Relaxed crystal structures

Au2Zn (I4/mmm), relaxed in r2SCAN:
{"group": "I4/mmm", "cell": {"a": 3.013, "c": 10.744}, "sites": [["Au", "4e", 0, 0, 0.3458], ["Zn", "2a", 0, 0, 0]]}

Au2Be (I4/mmm), relaxed in r2SCAN:
{"group": "I4/mmm", "cell": {"a": 2.899, "c": 10.239}, "sites": [["Au", "4e", 0, 0, 0.3582], ["Be", "2a", 0, 0, 0]]}

Zr2Au (I4/mmm), relaxed in r2SCAN:
{"group": "I4/mmm", "cell": {"a": 3.297, "c": 11.667}, "sites": [["Zr", "4e", 0, 0, 0.3402], ["Au", "2a", 0, 0, 0]]}

Nb2Au (I4/mmm), relaxed in r2SCAN:
{"group": "I4/mmm", "cell": {"a": 3.457, "c": 9}, "sites": [["Nb", "4e", 0, 0, 0.3319], ["Au", "2a", 0, 0, 0]]}
